Relaxed point defects in SrSnSe2 (Fd-3m)

Each is one defect in a periodic cell, named by the atoms that it adds and removes. Nearby atoms may have rearranged, and its site needn't be the most stable one. Unless it was free, the lattice is the bulk crystal's, which may come from another functional.

Sb in place of one Se atom (SbSe31Sn16Sr16, charge -1), loosely relaxed in r2SCAN+rVV10:
64
Lattice="0 12.2982 0 -12.2982 0 0 0 0 12.2982" pbc="T T T"
Sn -12.284 0.021 0.016
Sr -6.167 0.005 0.003
Sr -3.083 3.069 0.01
Sr -12.29 6.13 0.002
Sn -6.169 6.139 0.015
Se -3.091 6.168 0.021
Sr -9.228 9.217 0.012
Se -6.133 9.206 0.02
Sn -3.071 9.226 0.011
Sn -9.22 3.073 0.069
Sb -9.308 2.994 2.984
Se -3.088 9.21 3.046
Se -0.004 12.295 3.031
Sr -3.078 0.015 3.067
Sn -9.225 0.068 3.071
Sn -12.232 3.079 3.066
Sr -6.114 3.083 3.082
Se -3.127 3.115 3.109
Sn -3.072 6.125 3.07
Se -0.026 6.13 3.096
Sr -9.219 6.185 3.079
Se -6.117 6.183 3.051
Sr -12.285 9.22 3.069
Se -9.186 9.171 3.11
Sn -6.175 9.223 3.07
Se -6.168 12.277 3.1
Sr -12.29 0.01 6.124
Sn -6.165 0.011 6.131
Sn -3.077 3.078 6.119
Se -0.02 3.111 6.125
Sn -12.286 6.133 6.139
Sr -6.149 6.148 6.144
Se -3.056 6.132 6.128
Sn -9.229 9.227 6.118
Se -6.165 9.244 6.128
Sr -3.068 9.228 6.143
Se -9.192 12.28 6.122
Se -3.09 0.024 6.165
Sr -9.211 3.084 6.182
Se -6.108 3.055 6.186
Se -9.246 6.188 6.186
Se -12.274 9.212 6.166
Sr -9.225 0.012 9.212
Se -6.132 0.022 9.205
Sn -3.076 0.014 9.222
Se -3.088 3.048 9.208
Sr -12.287 3.072 9.217
Se -9.185 3.112 9.174
Sn -6.175 3.072 9.22
Sn -9.223 6.125 9.225
Se -6.168 6.133 9.238
Sr -3.071 6.144 9.224
Se -12.278 6.165 9.203
Sn -12.285 9.228 9.22
Se -9.251 9.212 9.21
Sr -6.155 9.229 9.226
Se -3.059 9.241 9.236
Se -0.023 12.274 9.221
Se -0.006 3.033 12.293
Se -6.175 3.103 12.275
Se -9.194 6.127 12.274
Se -0.027 9.227 12.27
Se -9.265 12.297 12.289
Se -3.071 12.273 12.27

Sb in place of one Se atom (SbSe31Sn16Sr16, charge +3), loosely relaxed in r2SCAN+rVV10:
64
Lattice="0 12.2982 0 -12.2982 0 0 0 0 12.2982" pbc="T T T"
Se -9.256 12.27 0.047
Se -0.033 3.046 0.053
Sn -9.242 3.038 0.194
Sn -0.263 3.058 2.8
Sn -9.36 12.05 2.805
Se -0.046 12.198 2.884
Sr -6.181 3.031 3.042
Se -0.042 6.031 3.018
Sr -9.247 6.116 3.044
Se -6.171 6.108 2.954
Sn -3.104 6.183 3.007
Se -3.166 9.136 3.013
Sr -0.076 9.139 3.022
Sn -6.116 9.24 3.026
Se -6.215 12.246 3.046
Sr -3.114 12.228 3.024
Se -3.052 3.052 3.055
Se -9.26 9.247 3.059
Sb -9.91 2.4 4.352
Sr -12.219 0.074 6.032
Sr -6.015 6.285 6.033
Sn -6.025 0.052 6.093
Se -3.048 0.052 6.119
Se -9.07 0.565 6.144
Sn -3.054 3.14 6.126
Se -5.8 3.153 6.057
Se -2.951 6.151 6.076
Sn -12.241 6.263 6.133
Se -9.141 6.498 6.057
Se -12.241 9.241 6.119
Sn -9.164 9.239 6.12
Se -6.143 9.347 6.074
Sr -3.038 9.258 6.116
Se -11.741 3.22 6.151
Sr -8.652 3.648 7.102
Se -12.293 6.147 9.142
Sn -0.074 9.228 9.144
Sn -3.069 12.221 9.138
Se -0.056 12.232 9.117
Se -6.142 0.016 9.165
Sr -0.076 3.031 9.23
Se -3.2 3.056 9.181
Se -6.206 6.103 9.159
Sr -3.096 6.159 9.178
Se -9.239 9.104 9.186
Sr -6.135 9.21 9.173
Se -3.045 9.252 9.205
Sr -9.259 12.225 9.221
Sn -5.997 2.998 9.382
Sn -9.266 6.303 9.381
Se -9.382 2.914 9.887
Se -6.21 3.042 12.212
Se -9.24 6.096 12.214
Sn -6.109 6.19 12.229
Sr -0.054 6.156 12.227
Sn -3.099 9.198 12.236
Se -0.046 9.241 12.217
Se -3.051 12.246 12.221
Sn -0.137 12.16 12.222
Sr -3.123 3.058 12.262
Se -3.141 6.157 12.278
Sr -9.237 9.177 12.267
Se -6.138 9.151 12.278
Sr -6.135 12.234 12.257

Sb in place of one Se atom (SbSe31Sn16Sr16, atomic moments summing to 0.6 μB), loosely relaxed in r2SCAN+rVV10:
64
Lattice="0 12.2982 0 -12.2982 0 0 0 0 12.2982" pbc="T T T"
Sr -6.158 0.003 0.004
Sn -0.004 0.002 0.025
Sr -3.07 3.075 0.005
Sr -12.296 6.139 0.003
Sn -6.144 6.158 0.014
Se -3.094 6.167 0.021
Sr -9.225 9.23 0.005
Se -6.134 9.205 0.021
Sn -3.073 9.225 0.011
Sb -9.328 2.97 2.909
Se -3.103 9.197 3.045
Se -0.012 12.285 3.031
Sn -9.219 0.002 3.062
Sr -3.083 0.002 3.072
Sn -12.295 3.08 3.063
Sr -6.092 3.08 3.096
Se -3.118 3.103 3.093
Sn -3.08 6.137 3.071
Se -0.027 6.115 3.098
Sr -9.22 6.206 3.098
Se -6.12 6.179 3.058
Se -9.197 9.18 3.093
Sn -6.16 9.219 3.071
Sr 0.001 9.214 3.073
Se -6.182 12.271 3.098
Sr -12.294 0.004 6.124
Se -9.197 0.008 6.12
Se -12.292 3.103 6.119
Sn -3.07 3.076 6.122
Se -3.046 6.132 6.13
Sr -6.142 6.157 6.149
Sn -0.008 6.151 6.143
Sn -9.226 9.232 6.124
Sr -3.067 9.231 6.136
Se -6.167 9.254 6.13
Sn -6.15 12.293 6.141
Se -3.099 0.025 6.167
Sr -9.202 3.098 6.209
Se -6.109 3.063 6.193
Se -9.236 6.192 6.195
Se -12.274 9.201 6.168
Se -6.132 0.022 9.206
Sn -6.116 3.072 9.224
Se -3.111 3.057 9.201
Sr -0.015 3.07 9.212
Se -6.167 6.134 9.247
Sr -3.07 6.15 9.227
Se -12.277 6.167 9.205
Sn -9.227 6.184 9.226
Se -9.243 9.19 9.202
Sr -6.15 9.23 9.228
Se -3.05 9.249 9.237
Sn -0.009 9.226 9.217
Sr -9.229 12.285 9.213
Sn -3.074 12.291 9.217
Se -0.027 12.272 9.226
Se -9.213 3.087 9.282
Se -9.253 0.062 12.294
Se -12.241 3.045 12.291
Sn -9.212 3.082 12.278
Se -6.207 3.104 12.266
Se -9.194 6.094 12.268
Se -0.022 9.237 12.27
Se -3.062 12.278 12.27

Sb in place of one Se atom (SbSe31Sn16Sr16, charge +2, atomic moments summing to 0.6 μB), loosely relaxed in r2SCAN+rVV10:
64
Lattice="0 12.2982 0 -12.2982 0 0 0 0 12.2982" pbc="T T T"
Se -9.249 0.099 0.033
Se -12.203 3.049 0.034
Se -3.099 6.165 0.021
Sr -0.004 6.15 0.001
Se -6.134 9.199 0.021
Sr -6.149 12.295 0.001
Sb -9.426 2.875 2.773
Se -12.267 0.032 3.053
Sr -6.056 3.103 3.12
Se -3.016 3.083 3.051
Sn -0.084 3.072 3.098
Se -0.004 6.057 3.099
Sr -9.196 6.244 3.12
Se -6.1 6.2 3.075
Sn -3.072 6.182 3.077
Sn -6.118 9.227 3.08
Se -3.118 9.181 3.053
Sr -0.026 9.204 3.07
Se -9.216 9.283 3.052
Sn -9.23 12.217 3.101
Se -6.242 12.296 3.1
Sr -3.095 12.273 3.071
Se -9.207 0.013 6.078
Se -12.287 3.094 6.079
Se -3.025 6.126 6.126
Sr -3.072 9.227 6.148
Se -6.173 9.275 6.125
Se -3.108 0.028 6.166
Sr -9.187 3.114 6.234
Se -6.105 3.079 6.2
Sn -3.069 3.079 6.176
Se -9.221 6.196 6.199
Sr -6.121 6.18 6.175
Sn -0.022 6.175 6.17
Se -12.271 9.192 6.166
Sn -9.221 9.229 6.175
Sn -6.123 12.276 6.168
Sr -0.009 12.292 6.155
Se -6.134 0.024 9.202
Sn -6.084 3.074 9.215
Se -3.139 3.068 9.169
Sr -0.05 3.065 9.214
Se -12.275 6.165 9.201
Sn -9.224 6.216 9.217
Sr -3.075 6.166 9.222
Se -9.232 9.16 9.17
Sr -6.133 9.224 9.221
Sn -0.038 9.217 9.217
Se -3.037 9.262 9.248
Sr -9.233 12.249 9.214
Sn -3.083 12.26 9.216
Se -0.027 12.272 9.25
Se -6.171 6.129 9.267
Se -9.247 3.051 9.352
Sn -9.176 3.118 12.17
Se -6.269 3.101 12.289
Sr -3.069 3.072 12.261
Se -9.197 6.032 12.288
Sn -6.105 6.195 12.287
Sr -9.228 9.233 12.262
Sn -3.072 9.225 12.287
Se -0.018 9.242 12.273
Se -3.056 12.281 12.273
Sn -0.018 12.281 12.282

Sb in place of one Se atom (SbSe63Sn32Sr32, charge +1, atomic moments summing to 1.2 μB), relaxed in r2SCAN+rVV10:
128
Lattice="-12.2982 0 12.2982 0 12.2982 12.2982 -12.2982 12.2982 0" pbc="T T T"
Sr -3.073 3.078 0.007
Sr -3.074 0.002 3.077
Se -3.104 3.099 3.112
Sn -0.063 3.07 3.057
Sr -9.223 6.151 3.076
Se -6.121 6.191 3.063
Sn -3.08 6.151 3.081
Se -9.205 9.27 3.094
Sn -9.229 12.246 3.079
Se -12.242 12.32 3.051
Se -3.042 6.133 6.13
Se -6.166 9.253 6.131
Se -9.205 12.288 6.069
Se -12.306 15.393 6.099
Se -6.109 3.065 6.191
Sn -3.075 3.081 6.154
Sn -12.302 6.155 6.155
Se -9.235 6.19 6.177
Sr -6.138 6.16 6.161
Sr -15.367 9.229 6.154
Se -12.269 9.208 6.171
Sn -9.22 9.217 6.172
Sn -18.441 12.296 6.155
Se -15.393 12.326 6.171
Sr -12.299 12.304 6.15
Sr -9.193 15.399 6.241
Sn -12.296 18.448 6.154
Sr -12.292 3.078 9.227
Se -9.187 3.098 9.207
Sn -6.138 3.082 9.217
Sr -15.365 6.152 9.231
Se -12.266 6.17 9.205
Sn -9.215 6.157 9.214
Sr -3.071 6.154 9.227
Sr -18.442 9.231 9.231
Sn -12.304 9.224 9.224
Se -9.237 9.194 9.189
Sr -6.141 9.226 9.227
Sn -0.001 9.221 9.223
Sr -21.518 12.297 9.226
Se -18.423 12.327 9.204
Sn -15.372 12.299 9.224
Se -12.318 12.277 9.24
Sr -9.222 12.29 9.215
Se -6.124 12.322 9.195
Sn -3.075 12.3 9.226
Se -15.406 15.359 9.191
Sr -12.311 15.375 9.218
Se -12.271 18.474 9.197
Sn -9.22 18.462 9.24
Se -6.167 6.133 9.256
Se -15.344 9.25 9.253
Se -3.043 9.252 9.254
Se -9.208 15.386 9.282
Sn -9.227 3.079 12.232
Se -12.249 3.05 12.342
Sr -12.296 6.147 12.302
Se -9.202 6.089 12.287
Sn -18.441 6.154 12.294
Se -15.391 6.172 12.329
Se -18.423 9.206 12.327
Sn -15.371 9.225 12.294
Se -12.319 9.236 12.277
Sr -9.221 9.219 12.287
Se -6.125 9.2 12.323
Sn -3.075 9.223 12.297
Sr -18.451 12.3 12.299
Se -15.359 12.278 12.278
Sn -12.301 12.299 12.296
Se -9.251 12.317 12.316
Sr -6.149 12.301 12.298
Se -3.042 12.279 12.278
Sn -0.008 12.281 12.283
Se -12.278 15.348 12.319
Se -18.501 15.392 12.29
Sr -15.378 15.376 12.286
Sn -9.224 15.371 12.301
Se -6.167 15.399 12.281
Sr -12.298 18.446 12.298
Se -9.197 18.434 12.28
Sn -18.437 18.453 12.301
Se -15.399 18.473 12.325
Se -12.321 21.547 12.277
Se -21.549 12.326 12.351
Sb -21.676 15.204 15.211
Se -12.279 12.318 15.345
Se -12.307 6.094 15.394
Sr -9.2 6.239 15.395
Sn -18.424 9.22 15.377
Se -15.409 9.193 15.358
Sr -12.31 9.221 15.375
Se -9.207 9.279 15.389
Se -18.523 12.288 15.393
Sr -15.379 12.288 15.376
Sn -9.227 12.303 15.37
Se -6.169 12.28 15.399
Sr -18.355 15.4 15.405
Se -15.314 15.387 15.388
Sn -12.295 15.371 15.371
Se -9.244 15.366 15.354
Sr -6.168 15.378 15.376
Se -12.317 18.434 15.4
Se -18.417 18.479 15.357
Sn -15.358 18.464 15.376
Sn -18.431 21.54 15.377
Se -15.395 21.506 15.355
Sr -12.308 21.521 15.374
Sr -12.299 12.3 18.446
Se -9.198 12.281 18.428
Se -12.316 15.399 18.432
Sr -9.22 15.379 18.431
Se -15.337 18.43 18.428
Se -18.466 21.555 18.429
Sr -15.368 9.228 18.454
Se -12.271 9.2 18.473
Sn -9.22 9.242 18.462
Sn -18.436 12.305 18.455
Se -15.403 12.324 18.475
Se -18.406 15.362 18.489
Sn -15.355 15.38 18.466
Se -21.536 18.478 18.476
Sr -18.437 18.458 18.455
Sn -18.429 15.38 21.541
Se -15.389 15.356 21.505
Se -21.539 21.502 21.496
Se -12.318 12.281 21.554
Se -18.466 18.431 21.555
Sr -21.52 21.524 24.585
